Relaxed surfaces of TiO2 (Pbcn)

Miller indices refer to the conventional cell with roughly a = 4.5 Å, b = 5.5 Å, c = 4.9 Å. A slab's termination, or an adsorbate's site, needn't be the most stable one. Unless it was free, the lattice is the bulk crystal's, which may come from another functional.

A (111) slab with H2O added as an adsorbate (2 H, 25 O and 12 Ti atoms), relaxed in r2SCAN+U with the first 12 atoms held:
39
Lattice="6.6941 0 0 3.0912 6.442 0 0 0 22.8467" pbc="T T F"
O 3.229 5.818 6.184
O 5.254 3.789 6.54
O 7.374 5.568 6.522
O 2.277 3.337 7.033
Ti 7.007 3.893 7.116
Ti 5.555 0.319 7.187
O 6.996 1.796 7.189
Ti 3.801 4.55 7.302
Ti 2.086 1.529 7.752
O 4.042 1.453 7.939
O 5.062 6.062 8.166
O 9.124 5.803 8.632
O 6.866 4.065 8.961
O 4.238 3.855 9.229
O 2.048 2.061 9.499
Ti 5.541 5.302 9.766
Ti 4.068 2.156 9.88
O 5.887 1.695 10.096
O 3.875 0.025 10.247
Ti 7.301 2.851 10.544
Ti 8.759 6.004 10.523
O 4.116 6.108 10.846
O 8.62 4.301 11.123
O 5.995 4.101 11.371
O 3.747 2.307 11.762
O 1.099 2.104 12.172
O 5.734 0.289 12.398
Ti 0.976 0.197 12.58
Ti 2.397 3.557 13.028
Ti 5.852 4.329 13.181
O 5.814 6.339 13.24
Ti 4.319 1.401 13.316
O 3.875 4.797 13.255
O 7.624 4.366 13.816
O 5.473 2.685 13.892
O 2.931 2.346 14.208
H 7.883 5.671 14.665
O 4.901 0.174 14.996
H 4.345 0.288 15.772

A (111) slab with H2O added as an adsorbate (2 H, 25 O and 12 Ti atoms), relaxed in r2SCAN+U with the first 12 atoms held:
39
Lattice="6.6941 0 0 3.0912 6.442 0 0 0 22.8467" pbc="T T F"
O 3.229 5.818 6.184
O 5.254 3.789 6.54
O 7.374 5.568 6.522
O 2.277 3.337 7.033
Ti 7.007 3.893 7.116
Ti 5.555 0.319 7.187
O 6.996 1.796 7.189
Ti 3.801 4.55 7.302
Ti 2.086 1.529 7.752
O 4.042 1.453 7.939
O 5.062 6.062 8.166
O 9.124 5.803 8.632
O 6.867 4.07 8.963
O 4.242 3.866 9.216
O 2.052 2.07 9.486
Ti 4.091 2.157 9.794
Ti 5.564 5.299 9.781
O 5.89 1.697 10.089
O 3.887 0.028 10.263
Ti 8.774 6.005 10.519
Ti 7.289 2.876 10.584
O 4.123 6.108 10.837
O 8.635 4.309 11.13
O 6.012 4.11 11.411
O 3.734 2.353 11.699
O 1.123 2.099 12.175
O 5.745 0.278 12.408
Ti 1.011 0.176 12.575
Ti 2.378 3.593 13.041
Ti 4.23 1.365 13.103
O 5.873 6.396 13.184
Ti 5.859 4.258 13.312
O 3.899 4.811 13.254
O 5.503 2.547 13.817
O 7.633 4.341 13.842
O 2.987 2.37 14.181
O 5.428 4.625 15.522
H 4.718 3.974 15.627
H 6.196 4.231 15.953

A (111) slab with H2O added as an adsorbate (2 H, 25 O and 12 Ti atoms), relaxed in r2SCAN+U with the first 12 atoms held:
39
Lattice="6.6941 0 0 3.0912 6.442 0 0 0 22.8467" pbc="T T F"
O 3.229 5.818 6.184
O 5.254 3.789 6.54
O 7.374 5.568 6.522
O 2.277 3.337 7.033
Ti 7.007 3.893 7.116
Ti 5.555 0.319 7.187
O 6.996 1.796 7.189
Ti 3.801 4.55 7.302
Ti 2.086 1.529 7.752
O 4.042 1.453 7.939
O 5.062 6.062 8.166
O 9.124 5.803 8.632
O 6.856 4.072 8.956
O 4.24 3.856 9.236
O 2.067 2.059 9.489
Ti 4.113 2.131 9.782
Ti 5.495 5.378 9.843
O 5.913 1.681 10.089
O 3.886 0.045 10.278
Ti 7.338 2.892 10.519
Ti 8.859 6.04 10.513
O 4.089 6.116 10.879
O 8.627 4.316 11.121
O 5.996 4.103 11.385
O 3.74 2.373 11.726
O 1.121 2.107 12.133
O 5.681 0.289 12.453
Ti 0.844 0.285 12.891
Ti 2.366 3.608 12.991
Ti 4.12 1.332 13.106
O 5.901 6.334 13.127
Ti 5.851 4.383 13.163
O 3.889 4.79 13.275
O 7.585 4.313 13.789
O 5.469 2.609 13.926
O 2.941 2.33 14.155
H 6.251 2.115 14.305
O 0.653 0.964 14.609
H 1.457 1.444 14.886

A (111) slab with H2O added as an adsorbate (2 H, 25 O and 12 Ti atoms), relaxed in r2SCAN+U with the first 12 atoms held:
39
Lattice="6.6941 0 0 3.0912 6.442 0 0 0 22.8467" pbc="T T F"
O 3.229 5.818 6.184
O 5.254 3.789 6.54
O 7.374 5.568 6.522
O 2.277 3.337 7.033
Ti 7.007 3.893 7.116
Ti 5.555 0.319 7.187
O 6.996 1.796 7.189
Ti 3.801 4.55 7.302
Ti 2.086 1.529 7.752
O 4.042 1.453 7.939
O 5.062 6.062 8.166
O 9.124 5.803 8.632
O 6.855 4.077 8.957
O 4.239 3.86 9.234
O 2.064 2.059 9.488
Ti 4.106 2.133 9.789
Ti 5.518 5.337 9.814
O 5.91 1.68 10.078
O 3.88 0.04 10.272
Ti 7.328 2.884 10.535
Ti 8.818 6.041 10.527
O 4.106 6.117 10.883
O 8.631 4.312 11.113
O 5.999 4.089 11.384
O 3.746 2.363 11.718
O 1.131 2.106 12.134
O 5.708 0.277 12.428
Ti 0.959 0.209 12.74
Ti 2.365 3.607 12.996
Ti 4.197 1.369 13.123
Ti 5.851 4.271 13.202
O 5.894 6.341 13.155
O 3.897 4.793 13.279
O 7.608 4.321 13.8
O 5.473 2.589 13.863
O 2.925 2.333 14.165
H 6.662 1.729 14.504
O 0.685 1.037 14.629
H 1.529 1.541 14.759

A (111) slab with NH3 added as an adsorbate (3 H, 1 N, 24 O and 12 Ti atoms), relaxed in r2SCAN+U with the first 12 atoms held:
40
Lattice="6.6941 0 0 3.0912 6.442 0 0 0 22.8467" pbc="T T F"
O 3.229 5.818 6.184
O 5.254 3.789 6.54
O 7.374 5.568 6.522
O 2.277 3.337 7.033
Ti 7.007 3.893 7.116
Ti 5.555 0.319 7.187
O 6.996 1.796 7.189
Ti 3.801 4.55 7.302
Ti 2.086 1.529 7.752
O 4.042 1.453 7.939
O 5.062 6.062 8.166
O 9.124 5.803 8.632
O 6.866 4.065 8.959
O 4.239 3.857 9.228
O 2.047 2.061 9.498
Ti 5.541 5.294 9.761
Ti 4.064 2.158 9.887
O 5.884 1.691 10.102
O 3.874 0.027 10.254
Ti 7.3 2.851 10.545
Ti 8.756 6.013 10.519
O 4.114 6.102 10.839
O 8.619 4.307 11.118
O 5.995 4.102 11.371
O 3.741 2.32 11.755
O 1.105 2.097 12.161
O 5.745 0.293 12.424
Ti 0.985 0.199 12.564
Ti 2.399 3.584 13.018
Ti 5.865 4.324 13.187
Ti 4.296 1.398 13.322
O 3.88 4.809 13.277
O 5.824 6.344 13.255
O 7.619 4.34 13.796
O 5.476 2.675 13.904
O 2.918 2.362 14.206
H 7.896 5.757 15.007
N 4.732 0.313 15.227
H 5.572 0.641 15.686
H 3.946 0.467 15.847

A (111) slab with NH3 added as an adsorbate (3 H, 1 N, 24 O and 12 Ti atoms), relaxed in r2SCAN+U with the first 12 atoms held:
40
Lattice="6.6941 0 0 3.0912 6.442 0 0 0 22.8467" pbc="T T F"
O 3.229 5.818 6.184
O 5.254 3.789 6.54
O 7.374 5.568 6.522
O 2.277 3.337 7.033
Ti 7.007 3.893 7.116
Ti 5.555 0.319 7.187
O 6.996 1.796 7.189
Ti 3.801 4.55 7.302
Ti 2.086 1.529 7.752
O 4.042 1.453 7.939
O 5.062 6.062 8.166
O 9.124 5.803 8.632
O 6.868 4.07 8.961
O 4.242 3.865 9.214
O 2.053 2.075 9.483
Ti 4.086 2.156 9.792
Ti 5.565 5.292 9.784
O 5.886 1.697 10.089
O 3.884 0.032 10.267
Ti 8.771 6.008 10.514
Ti 7.276 2.89 10.594
O 4.123 6.106 10.825
O 8.641 4.312 11.13
O 6.014 4.115 11.414
O 3.739 2.36 11.705
O 1.123 2.097 12.17
O 5.753 0.286 12.408
Ti 1.015 0.176 12.556
Ti 2.392 3.599 13.034
Ti 4.225 1.36 13.102
O 5.878 6.416 13.2
O 3.899 4.823 13.257
Ti 5.86 4.232 13.361
O 7.652 4.343 13.831
O 5.514 2.536 13.858
O 2.989 2.369 14.182
N 5.471 4.717 15.529
H 5.41 5.71 15.722
H 4.592 4.27 15.765
H 6.214 4.317 16.09

A (111) slab with NH3 added as an adsorbate (3 H, 1 N, 24 O and 12 Ti atoms), relaxed in r2SCAN+U with the first 12 atoms held:
40
Lattice="6.6941 0 0 3.0912 6.442 0 0 0 22.8467" pbc="T T F"
O 3.229 5.818 6.184
O 5.254 3.789 6.54
O 7.374 5.568 6.522
O 2.277 3.337 7.033
Ti 7.007 3.893 7.116
Ti 5.555 0.319 7.187
O 6.996 1.796 7.189
Ti 3.801 4.55 7.302
Ti 2.086 1.529 7.752
O 4.042 1.453 7.939
O 5.062 6.062 8.166
O 9.124 5.803 8.632
O 6.86 4.072 8.961
O 4.241 3.861 9.229
O 2.061 2.059 9.49
Ti 4.11 2.135 9.785
Ti 5.518 5.338 9.814
O 5.915 1.685 10.08
O 3.882 0.041 10.27
Ti 7.33 2.891 10.535
Ti 8.819 6.039 10.533
O 4.108 6.112 10.88
O 8.626 4.312 11.123
O 6 4.092 11.377
O 3.734 2.381 11.7
O 1.113 2.113 12.17
O 5.71 0.284 12.42
Ti 0.976 0.236 12.732
Ti 2.363 3.614 13.02
Ti 4.206 1.391 13.099
O 5.903 6.356 13.145
Ti 5.853 4.277 13.195
O 3.901 4.81 13.298
O 5.457 2.618 13.84
O 7.61 4.343 13.829
O 2.949 2.348 14.163
N 0.668 0.88 14.806
H 6.653 1.62 14.786
H 1.555 1.305 15.077
H 0.404 0.148 15.454

A (111) slab (24 O and 12 Ti atoms), relaxed in r2SCAN+U with the first 12 atoms held:
36
Lattice="6.6941 0 0 3.0912 6.442 0 0 0 22.8467" pbc="T T F"
O 3.229 5.818 6.184
O 5.254 3.789 6.54
O 7.374 5.568 6.522
O 2.277 3.337 7.033
Ti 7.007 3.893 7.116
Ti 5.555 0.319 7.187
O 6.996 1.796 7.189
Ti 3.801 4.55 7.302
Ti 2.086 1.529 7.752
O 4.042 1.453 7.939
O 5.062 6.062 8.166
O 9.124 5.803 8.632
O 6.864 4.074 8.962
O 4.24 3.861 9.23
O 2.054 2.06 9.491
Ti 4.096 2.134 9.813
Ti 5.542 5.288 9.777
O 5.907 1.686 10.081
O 3.869 0.044 10.265
Ti 8.771 6.038 10.533
Ti 7.326 2.883 10.569
O 4.119 6.111 10.855
O 8.627 4.311 11.116
O 6.004 4.097 11.385
O 3.742 2.37 11.715
O 1.112 2.109 12.18
O 5.734 0.277 12.407
Ti 0.997 0.199 12.593
Ti 2.373 3.62 13.043
Ti 4.221 1.411 13.159
Ti 5.862 4.278 13.229
O 5.872 6.375 13.157
O 3.896 4.834 13.314
O 5.493 2.603 13.825
O 7.613 4.381 13.805
O 2.945 2.353 14.164
